Relaxed structures from a DFT study of the reaction H(g) + H* → H2(g) (abstraction by a radical) at a surface Ge atom on H-covered Ge(110)

They can include metastable forms and reference structures, such as a clean host or a free molecule. Learned potentials proposed many of the starting structures, and made any amorphous part.

A slab (Ge60H24), relaxed in r2SCAN+rVV10 with the first 24 atoms held:
84
Lattice="12.0007 0 0 0 11.3144 0 0 0 25" pbc="T T F"
H 0 0.889 6
H 4 0.889 6
H 8.001 0.889 6
H 2 3.354 6
H 6 3.354 6
H 10.001 3.354 6
H 0 6.546 6
H 4 6.546 6
H 8.001 6.546 6
H 2 9.011 6
H 6 9.011 6
H 10.001 9.011 6
Ge 0 0 7.257
Ge 4 0 7.257
Ge 8.001 0 7.257
Ge 2 4.243 7.257
Ge 6 4.243 7.257
Ge 10.001 4.243 7.257
Ge 0 5.657 7.257
Ge 4 5.657 7.257
Ge 8.001 5.657 7.257
Ge 2 9.9 7.257
Ge 6 9.9 7.257
Ge 10.001 9.9 7.257
Ge 0 1.415 9.236
Ge 4 1.415 9.236
Ge 8.001 1.415 9.236
Ge 2 2.827 9.236
Ge 6 2.827 9.236
Ge 10.001 2.828 9.236
Ge 0 7.073 9.236
Ge 4 7.073 9.236
Ge 8 7.073 9.236
Ge 2 8.484 9.236
Ge 6 8.484 9.236
Ge 10.001 8.484 9.236
Ge 0 0.001 11.228
Ge 4 0.001 11.228
Ge 8 0 11.227
Ge 2 4.242 11.228
Ge 6 4.242 11.227
Ge 10 4.242 11.227
Ge 0 5.658 11.227
Ge 4 5.658 11.227
Ge 8 5.658 11.227
Ge 2 9.899 11.228
Ge 6 9.899 11.227
Ge 10.001 9.899 11.228
Ge 0 1.415 13.221
Ge 4 1.415 13.221
Ge 8 1.414 13.22
Ge 2 2.828 13.221
Ge 6 2.828 13.22
Ge 10 2.828 13.22
Ge 0 7.071 13.221
Ge 4.001 7.072 13.221
Ge 8 7.072 13.22
Ge 2 8.485 13.221
Ge 6 8.485 13.22
Ge 10.001 8.485 13.221
Ge 2 4.258 15.193
Ge 6 4.258 15.191
Ge 10 4.257 15.192
Ge 0 5.641 15.192
Ge 4.001 5.642 15.192
Ge 8.001 5.641 15.191
Ge 2 9.915 15.193
Ge 6.001 9.915 15.192
Ge 10.001 9.916 15.192
Ge 0 11.299 15.193
Ge 4 11.298 15.192
Ge 8 11.299 15.191
H 0 0.88 16.447
H 4.001 0.879 16.446
H 8.001 0.88 16.445
H 2.001 3.362 16.446
H 6 3.363 16.446
H 10.001 3.362 16.446
H -0.001 6.536 16.447
H 4.001 6.537 16.446
H 8.001 6.536 16.446
H 2 9.018 16.447
H 6.001 9.02 16.447
H 10 9.021 16.447

A slab (Ge60H23, net moment 1 μB), relaxed in r2SCAN+rVV10 with the first 24 atoms held:
83
Lattice="12.0007 0 0 0 11.3144 0 0 0 25" pbc="T T F"
H 0 0.889 6
H 4 0.889 6
H 8.001 0.889 6
H 2 3.354 6
H 6 3.354 6
H 10.001 3.354 6
H 0 6.546 6
H 4 6.546 6
H 8.001 6.546 6
H 2 9.011 6
H 6 9.011 6
H 10.001 9.011 6
Ge 0 0 7.257
Ge 4 0 7.257
Ge 8.001 0 7.257
Ge 2 4.243 7.257
Ge 6 4.243 7.257
Ge 10.001 4.243 7.257
Ge 0 5.657 7.257
Ge 4 5.657 7.257
Ge 8.001 5.657 7.257
Ge 2 9.9 7.257
Ge 6 9.9 7.257
Ge 10.001 9.9 7.257
Ge 0 1.415 9.237
Ge 4 1.415 9.237
Ge 8.001 1.415 9.237
Ge 2 2.827 9.237
Ge 6 2.827 9.237
Ge 10 2.827 9.236
Ge 0.001 7.071 9.237
Ge 4 7.073 9.235
Ge 8 7.072 9.237
Ge 2 8.485 9.236
Ge 6 8.485 9.235
Ge 10.001 8.483 9.235
Ge 4 0 11.229
Ge 2 4.242 11.231
Ge 6 4.242 11.232
Ge 10.001 4.241 11.228
Ge 0 5.657 11.229
Ge 4 5.655 11.229
Ge 8.001 5.657 11.229
Ge 2.001 9.897 11.228
Ge 6 9.897 11.228
Ge 10.001 9.896 11.228
Ge 0.001 11.312 11.227
Ge 8 11.312 11.227
Ge 4 1.416 13.225
Ge 8.002 1.41 13.222
Ge 11.999 1.41 13.222
Ge 2.001 2.828 13.223
Ge 6 2.828 13.222
Ge 10.001 2.824 13.22
Ge 0.001 7.07 13.223
Ge 4 7.066 13.242
Ge 8 7.07 13.223
Ge 2.002 8.482 13.22
Ge 5.999 8.482 13.22
Ge 10.001 8.482 13.221
Ge 2.009 4.268 15.205
Ge 5.992 4.267 15.205
Ge 10.001 4.254 15.19
Ge -0.001 5.637 15.193
Ge 8.002 5.637 15.193
Ge 4.001 5.664 15.236
Ge 2 9.911 15.192
Ge 6.001 9.911 15.191
Ge 10.001 9.911 15.193
Ge 0.001 11.295 15.195
Ge 4 11.295 15.194
Ge 8.001 11.294 15.194
H 4.001 0.876 16.447
H 8.003 0.877 16.446
H 11.999 0.878 16.447
H 1.99 3.355 16.446
H 6.012 3.355 16.447
H 10.001 3.356 16.442
H 8.014 6.535 16.445
H 11.988 6.535 16.445
H 2.004 9.008 16.44
H 5.997 9.009 16.441
H 10.001 9.014 16.446
